Relaxed structures: Mg3Ru on amorphous HfO2

The learned potential PET-MAD made the oxide and the electrode by melting and quenching. DFT then relaxed the atoms toward forces of 0.1 eV/Å.

A periodic stack of oxide and electrode (Hf42Mg44O84Ru14), relaxed in r2SCAN:
184
Lattice="10.5 0 0 0 10.5 0 0 0 26.0803" pbc="T T T"
O 10.099 0.33 0.157
O 7.264 0.908 0.179
O 6.562 5.044 0.191
Hf 3.388 1.883 0.349
O 4.511 3.611 0.293
O 1.965 5.945 0.427
Hf 6.686 2.95 0.836
O 8.668 3.572 0.827
Hf 5.788 10.317 1.029
O 4.594 8.658 1.068
O 10.17 5.579 1.166
O 1.939 8.536 1.208
O 4.277 6.249 1.288
Hf 6.144 6.988 1.32
O 9.937 8.315 1.441
O 7.302 8.945 1.367
Hf 0.227 3.691 1.636
O 2.748 0.448 1.738
O 5.146 1.707 1.714
O 2.4 3.089 1.812
Hf 0.536 10.079 1.759
O 7.934 6.225 2.06
Hf 0.901 6.903 2.146
Hf 3.92 4.529 2.236
O 5.937 4.306 2.435
O 0.321 1.692 2.456
O 7.409 2.248 2.772
O 9.228 10.197 2.852
Hf 8.428 8.165 2.989
O 1.25 4.981 3.085
Hf 3.556 9.221 3.056
O 5.548 10.162 3.055
O 6.147 7.529 3.29
O 2.518 7.467 3.406
Hf 2.312 1.7 3.479
Hf 7.603 4.642 3.566
Hf 9.103 1.495 3.737
O 9.461 3.704 3.68
O 1.498 10 3.675
Hf 5.681 1.555 3.847
O 3.995 2.925 3.832
O 10.144 7.351 3.894
O 3.982 5.391 4.035
O 3.685 0.464 4.361
O 7.834 6.205 4.753
O 1.256 2.511 4.91
O 8.034 8.756 4.865
O 7.427 1.145 4.977
O 6.47 3.78 5.018
Hf 0.715 4.389 4.987
O 4.171 8.534 5.039
Hf 3.078 6.774 5.264
O 9.838 0.54 5.37
Hf 6.219 7.693 5.389
Hf 4.482 4.057 5.571
Hf 0.806 9.607 5.57
O 5.106 1.86 5.939
O 2.447 4.817 6.048
Hf 9.3 7.072 5.998
O 1.391 7.675 6.076
O 4.987 6.136 6.176
O 6.1 9.62 6.312
Hf 4.287 0.035 6.386
O 10.077 5.258 6.365
Hf 8.097 10.259 6.362
Mg 6.957 2.591 6.609
O 2.188 10.328 6.708
O 9.743 9.008 6.818
O 7.552 7.361 6.996
Mg 2.477 4.103 8.126
Mg 1.913 7.769 8.075
Mg 4.927 6.13 8.209
Mg 1.912 0.998 8.394
Mg 9.143 1.994 8.489
Mg 10.185 5.224 8.656
Mg 9.92 9.47 8.876
Mg 7.952 7.191 8.954
Mg 4.798 2.021 9.05
Mg 4.804 9.022 9.447
Mg 7.09 4.092 9.665
Ru 4.071 4.419 10.146
Ru 3.218 6.959 10.154
Ru 0.492 7.36 10.196
Ru 0.063 1.008 10.444
Ru 1.647 5.054 10.69
Mg 5.842 6.339 10.941
Mg 2.123 9.579 10.852
Mg 2.353 2.462 11.162
Mg 7.906 1.286 11.265
Mg 9.764 3.588 11.253
Mg 7.133 8.837 11.47
Ru 9.996 9.364 11.553
Ru 5.523 3.189 11.691
Mg 4.873 0.519 11.778
Mg 9.197 6.557 11.978
Ru 4.393 8.309 12.17
Ru 2.02 7.241 12.395
Ru 7.256 4.598 12.629
Mg 3.93 5.304 12.717
Mg 0.181 1.133 13.101
Mg 1.154 4.498 13.304
Ru 6.632 6.868 13.449
Ru 0.49 8.69 13.659
Mg 8.47 9.292 13.84
Mg 2.795 9.901 13.762
Mg 4.023 2.406 13.934
Mg 7.242 2.186 14.007
Mg 5.682 9.821 14.322
Mg 4.13 7.324 14.689
Mg 9.056 5.754 14.754
Ru 1.402 6.578 14.807
Mg 6.024 4.729 14.978
Mg 0.344 0.115 15.792
Ru 9.786 8.232 15.899
Mg 3.011 4.855 15.974
Mg 7.152 7.609 16.054
Mg 7.926 0.177 16.34
Mg 0.578 3.044 16.543
Mg 1.937 8.37 16.624
Mg 5.469 2.071 16.695
Mg 0.172 6.061 17.259
Mg 8.15 3.662 17.381
Mg 2.822 0.941 17.496
Mg 5.41 9.725 17.92
Mg 9.118 8.807 18.294
Mg 3.747 4.011 18.777
O 7.625 4.39 19.148
O 0.128 6.201 19.27
O 2.695 0.77 19.536
O 7.989 7.939 19.734
Hf 8.611 6.032 19.784
Hf 1.38 2.188 20.041
O 5.567 9.876 19.963
O 2.126 4.074 20.193
O 10.056 1.927 20.539
O 4.643 2.738 20.588
Hf 6.273 4.056 20.667
Hf 4.27 0.701 20.775
Hf 1.195 5.89 20.968
Hf 7.077 9.086 21.162
O 9.104 9.917 21.251
O 7.289 5.638 21.357
O 9.741 5.555 21.472
O 3.213 6.092 21.526
O 7.647 3.015 21.756
O 3.162 9.651 21.762
O 2.432 1.959 21.888
O 1.113 7.747 21.926
Hf 8.836 1.348 21.99
O 6.928 0.428 22.112
Hf 3.273 3.882 22.088
O 5.483 8.116 22.315
O 5.204 4.38 22.536
O 1.353 4.622 22.622
Hf 3.358 7.794 22.593
O 8.171 8.03 22.652
Hf 10.134 8.879 22.707
Hf 8.66 4.577 22.797
O 4.617 1.049 22.914
O 0.632 0.187 23.168
O 9.674 2.796 23.308
Hf 2.822 0.291 23.456
Hf 6.666 7.461 23.863
O 8.646 0.553 24.049
O 7.272 5.437 23.975
Hf 6.34 0.871 24.098
O 2.364 6.723 24.148
O 3.253 3.997 24.189
O 3.182 9.023 24.346
O 9.843 5.32 24.416
Hf 5.28 4.554 24.588
Hf 1.41 5.004 24.614
O 9.908 8.564 24.617
Hf 0.002 1.544 24.669
O 6.444 2.83 24.73
O 6.636 9.39 24.744
O 4.937 6.691 24.773
O 2.045 1.31 25.034
O 4.677 0.656 25.469
O 7.711 7.35 25.7
Hf 8.554 9.452 25.721
O 0.663 3.299 25.762
Hf 3.187 7.486 25.909
Hf 8.563 5.519 26.018

A periodic stack of oxide and electrode (Hf42Mg44O84Ru14), relaxed in r2SCAN:
184
Lattice="10.5 0 0 0 10.5 0 0 0 26.4731" pbc="T T T"
O 4.86 3.471 0.141
Hf 0.525 0.475 0.304
O 2.436 7.434 0.446
O 0.02 9.03 0.51
O 8.625 0.411 0.644
Hf 4.167 5.542 0.562
O 8.711 7.176 0.729
O 6.761 8.987 0.653
Hf 7.231 3.635 0.814
O 6.299 5.394 0.781
Hf 3.277 2.559 1.186
O 4.782 0.948 1.324
Hf 0.442 7.192 1.257
O 1.3 3.235 1.547
O 4.73 7.201 1.642
O 2.051 10.271 1.606
Hf 6.814 7.216 1.653
Hf 3.547 8.955 1.76
O 0.031 0.89 2.244
O 3.664 4.436 2.179
O 8.946 3.257 2.309
O 6.651 2.592 2.489
Hf 8.584 1.15 2.686
O 0.408 5.765 2.74
O 2.031 8.02 2.929
O 9.964 8.081 2.956
O 6.96 0.042 3.079
O 3.472 2.127 3.183
Hf 0.317 3.726 3.308
O 7.412 5.715 3.252
Hf 0.621 9.767 3.325
Hf 5.315 1.161 3.377
O 6.569 8.065 3.417
O 4.222 9.765 3.509
O 9.267 10.218 4.126
Hf 7.508 3.81 4.193
Hf 3.775 3.893 4.232
Hf 9.434 6.573 4.237
O 1.919 4.61 4.412
Hf 2.216 6.615 4.373
O 0.772 2.213 4.466
O 4.291 5.884 4.46
O 9.412 4.554 4.611
O 8.307 2.029 4.685
O 5.553 2.915 4.71
Hf 7.351 9.465 4.834
Hf 6.167 6.655 4.892
O 1.816 10.172 4.89
O 5.669 0.385 5.348
O 8.115 7.574 5.318
O 0.51 6.902 5.385
Hf 3.932 9.424 5.512
O 6.861 4.986 5.753
O 5.63 8.347 5.812
Hf 1.784 1.428 5.915
O 2.863 7.778 5.861
O 3.293 2.844 5.99
Hf 8.721 1.439 6.612
O 8.085 10.121 6.635
Hf 5.005 1.886 6.706
O 3.507 0.424 6.771
O 0.213 1.377 7.098
O 6.992 2.392 7.111
Mg 1.234 7.514 7.175
Mg 6.94 4.382 7.651
Mg 8.104 9.477 8.578
Mg 9.622 5.405 8.671
Mg 0.178 1.396 9.075
Mg 7.424 1.949 9.434
Mg 4.817 4.199 9.749
Mg 3.158 7.387 9.733
Mg 4.642 0.611 9.897
Mg 6.73 6.975 10.026
Mg 0.133 8.075 9.967
Ru 7.679 4.452 10.223
Ru 9.844 3.41 10.547
Mg 1.443 5.061 10.451
Mg 2.199 2.322 11.249
Mg 2.046 9.819 11.327
Mg 9.854 0.954 11.7
Mg 9.484 5.815 11.887
Ru 6.374 5.195 12.074
Ru 1.763 7.313 12.076
Mg 5.094 2.798 12.328
Mg 4.518 8.006 12.343
Mg 3.574 5.273 12.49
Mg 7.983 3.027 12.594
Mg 6.905 10.254 12.596
Mg 10.068 8.716 13.227
Mg 0.223 3.454 13.278
Mg 3.92 0.35 13.356
Mg 7.101 7.233 13.595
Ru 2.379 8.705 13.988
Ru 8.92 0.829 14.11
Mg 1.104 0.686 14.343
Ru 8.775 5.164 14.375
Mg 0.871 6.243 14.402
Mg 6.146 4.479 14.748
Ru 5.458 9.053 14.653
Mg 3.195 3.208 15.026
Mg 6.223 1.256 15.079
Ru 8.023 9.335 15.118
Mg 3.894 6.842 15.228
Ru 8.578 2.967 15.27
Ru 9.008 7.171 15.653
Mg 0.511 8.855 15.979
Ru 6.288 7.45 16.341
Mg 3.603 9.773 16.29
Mg 8.978 0.738 16.736
Mg 0.179 3.468 16.92
Ru 6.956 2.85 17.106
Mg 7.861 5.34 17.093
Ru 6.323 10 17.074
Mg 5.012 4.925 17.515
Mg 0.199 6.417 17.645
Mg 1.28 0.484 17.854
Mg 4.653 1.632 18.032
Mg 8.333 8.494 18.023
Mg 5.263 8.136 18.638
Mg 7.437 1.021 18.886
O 3.664 4.94 19.337
Mg 7.624 3.844 19.478
O 1.078 6.828 19.5
Hf 1.766 4.969 19.835
O 1.372 10.445 19.787
O 3.918 1.871 20.002
O 8.89 8.136 20.029
Hf 0.477 8.613 20.343
O 1.047 3.064 20.42
O 4.598 7.553 20.489
Hf 5.043 5.51 20.686
Hf 2.159 1.409 20.809
O 7.565 1.164 20.869
O 6.088 3.618 20.948
O 8.929 4.285 21.091
Hf 5.549 1.525 21.231
Hf 7.884 9.653 21.187
O 5.768 9.987 21.396
Hf 8.613 6.569 21.476
O 1.979 8.866 21.792
Hf 4.022 9 21.751
O 1.559 4.995 21.934
O 9.824 9.815 21.921
O 6.721 5.771 21.969
O 10.388 7.34 21.984
O 3.601 0.625 22.224
Hf 0.114 3.523 22.303
O 7.462 8.026 22.354
O 4.218 5.655 22.544
Hf 7.444 3.86 22.56
O 1.251 1.78 22.677
O 6.274 2.19 23.076
O 8.971 2.599 23.29
O 8.898 5.375 23.316
Hf 0.387 8.786 23.398
O 4.578 8.335 23.512
Hf 5.907 6.7 23.636
O 3.485 3.197 23.791
Hf 2.57 5.195 23.756
O 1.808 7.071 24.023
Hf 2.69 1.222 24.064
O 0.834 4.047 24.158
O 6.399 4.609 24.232
O 2.051 9.766 24.447
Hf 5.257 2.967 24.648
O 9.645 7.84 24.658
O 9.976 10.365 24.839
O 4.59 1.013 24.861
Hf 8.628 1.404 24.87
O 7.345 10.256 24.852
O 4.293 6.321 25.078
O 7.152 7.175 25.096
Hf 3.148 8.112 25.09
Hf 8.824 6.037 25.202
O 6.909 2.136 25.904
O 2.174 1.679 26.04
O 10.132 2.149 25.964
O 2.572 4.588 26.033
Hf 8.582 9.017 26.038
Hf 5.818 0.09 26.224
Hf 0.618 3.914 26.176
O 8.754 4.237 26.159
O 0.174 5.869 26.245
O 4.256 9.293 26.326

A periodic stack of oxide and electrode (Hf42Mg44O84Ru14), relaxed in r2SCAN:
184
Lattice="10.5 0 0 0 10.5 0 0 0 26.478" pbc="T T T"
Hf 3.453 3.7 0.13
Hf 3.689 9.201 0.073
Hf 8.774 9.268 0.107
Hf 6.341 1.792 0.329
Hf 5.747 6.555 0.432
O 10.307 7.961 0.499
O 5.282 10.49 0.451
O 1.82 4.927 0.684
O 2.458 0.065 0.995
O 7.286 8.22 1.026
O 7.685 0.329 1.082
O 7.228 5.39 1.233
O 0.153 2.2 1.347
O 5.003 3.04 1.304
O 9.689 4.755 1.323
O 4.722 8.208 1.517
O 10.195 10.147 1.539
O 2.171 7.531 1.608
O 4.385 5.713 1.819
O 7.7 2.672 1.854
O 2.656 2.79 2.043
Hf 0.823 3.948 2.249
Hf 6.257 9.603 2.238
Hf 9.116 1.26 2.426
Hf 0.587 8.419 2.472
Hf 8.053 4.442 2.878
O 4.839 0.341 2.969
Hf 3.052 0.937 3.109
Hf 4.298 4.004 3.094
O 10.092 6.749 3.051
Hf 3.722 7.27 3.099
O 2.254 9.547 3.437
O 7.871 10.284 3.473
O 9.773 3.412 3.577
O 2.16 4.742 3.613
O 6.203 4.019 3.77
O 5.476 8.338 3.863
O 10.29 0.801 3.977
O 3.956 2.447 4.334
O 4.343 5.757 4.362
O 7.913 5.635 4.587
O 2.341 7.368 4.627
O 10.463 8.738 4.556
Hf 9.483 6.894 4.925
O 2.252 0.93 5.201
Hf 8.851 10.111 5.244
Hf 2.375 5.432 5.51
O 8.062 8.253 5.532
Hf 1.88 9.335 5.471
Hf 0.3 1.938 5.585
Hf 6.023 5.156 5.592
O 8.761 1.683 5.794
Hf 5.852 8.715 5.778
O 0.403 5.992 5.995
O 1.597 3.474 6.058
O 3.853 9.109 6.242
O 6.9 10.44 6.191
Hf 3.52 2.423 6.343
O 4.078 4.344 6.322
O 0.202 10.432 6.42
O 5.852 6.894 6.511
O 6.993 3.913 6.819
Hf 7.151 1.848 7.02
O 5.135 1.85 7.346
Mg 0.613 6.497 7.97
Mg 3.398 8.037 7.985
Mg 0.027 0.515 8.311
Mg 1.004 3.386 8.267
Mg 7.932 4.806 8.37
Mg 5.405 1.881 9.458
Mg 7.889 10.106 9.53
Mg 2.424 1.142 9.85
Mg 8.891 2.485 9.853
Mg 8.841 7.27 9.939
Mg 1.002 8.834 10.03
Mg 5.848 6.784 10.175
Mg 3.467 4.019 10.279
Mg 4.623 9.624 10.442
Mg 0.119 4.948 10.864
Ru 10.245 0.55 11.006
Mg 2.925 6.899 11.225
Ru 6.857 8.779 11.676
Mg 6.47 3.889 11.793
Ru 4.284 1.805 11.868
Ru 9.284 9.035 11.912
Mg 7.484 0.916 12.011
Mg 1.471 2.391 12.236
Ru 0.487 7.344 12.212
Ru 9.337 2.849 12.593
Mg 2.279 9.81 12.575
Mg 8.165 6.473 12.717
Ru 5.143 10.238 12.99
Mg 3.71 4.256 13.365
Mg 5.318 7.303 13.41
Mg 10.039 0.366 13.724
Mg 0.361 5.089 13.711
Mg 6.127 2.229 14.125
Ru 8.301 4.24 14.186
Mg 7.326 9.279 14.277
Mg 2.393 7.45 14.352
Mg 3.361 1.464 14.563
Ru 5.989 4.899 14.567
Mg 9.881 7.679 14.692
Ru 4.393 9.349 15.048
Mg 10.205 2.673 15.415
Ru 7.336 6.686 15.517
Mg 1.409 9.987 16.111
Ru 4.591 3.59 16.219
Ru 9.56 5.203 16.237
Mg 2.014 4.623 16.37
Mg 4.768 6.353 16.561
Ru 6.27 8.605 16.627
Mg 5.496 0.911 16.652
Mg 7.226 3.803 16.69
Mg 8.938 9.561 16.882
Mg 2.721 1.939 17.419
Mg 0.44 7.043 17.662
Mg 3.759 9.111 17.744
Mg 7.988 6.537 18.102
Mg 9.985 3.882 18.341
Mg 6.79 9.809 18.864
Mg 4.784 4.086 19.068
Hf 0.864 9.708 19.371
O 0.602 7.679 19.637
O 2.887 9.271 19.609
O 9.175 3.124 19.95
O 7.871 5.775 20.078
O 4.816 6.099 20.321
O 4.372 1.003 20.361
O 1.005 1.175 20.38
O 7.468 0.76 20.479
O 6.301 3.469 20.458
O 3.246 3.892 20.51
O 6.083 8.826 20.494
O 9.623 9.845 20.499
Hf 9.557 1.39 20.942
Hf 6.478 6.853 21.043
Hf 2.735 2.076 21.109
Hf 4.163 9.509 21.074
Hf 8.032 4.137 21.356
Hf 10.476 6.989 21.39
Hf 5.904 1.8 21.493
Hf 3.34 5.664 21.61
O 1.314 5.492 21.735
Hf 7.778 9.581 21.723
O 8.565 7.683 21.775
O 3.418 7.892 22.19
O 2.83 0.051 22.315
O 9.491 2.831 22.441
O 5.9 10.428 22.509
O 4.261 2.253 22.591
O 6.858 5.498 22.579
O 9.439 5.462 22.577
O 8.8 0.447 22.771
O 0.584 8.151 22.822
O 1.77 2.675 22.88
O 6.518 8.041 22.943
O 6.981 2.885 22.969
O 4.242 4.973 23.118
Hf 0.48 4.213 23.388
Hf 2.197 8.973 23.562
Hf 8.159 6.836 23.758
Hf 3.139 1.498 24.119
Hf 8.528 1.861 24.242
Hf 5.732 4.286 24.192
Hf 6.05 9.484 24.395
O 1.559 0.125 24.633
O 1.506 5.376 24.562
O 4.039 10.104 24.626
O 8.076 8.642 24.794
O 9.757 3.447 24.925
O 6.922 0.736 24.979
O 7.011 5.779 25.105
O 4.638 2.614 25.166
O 9.573 6.209 25.225
O 2.321 8.016 25.377
O 5.214 8.005 25.536
O 9.547 0.593 25.588
O 7.279 3.19 25.585
O 2.132 2.401 25.707
O 4.684 5.122 25.803
Hf 1.095 6.544 26.142
Hf 8.59 4.717 26.174
Hf 0.886 0.911 26.445
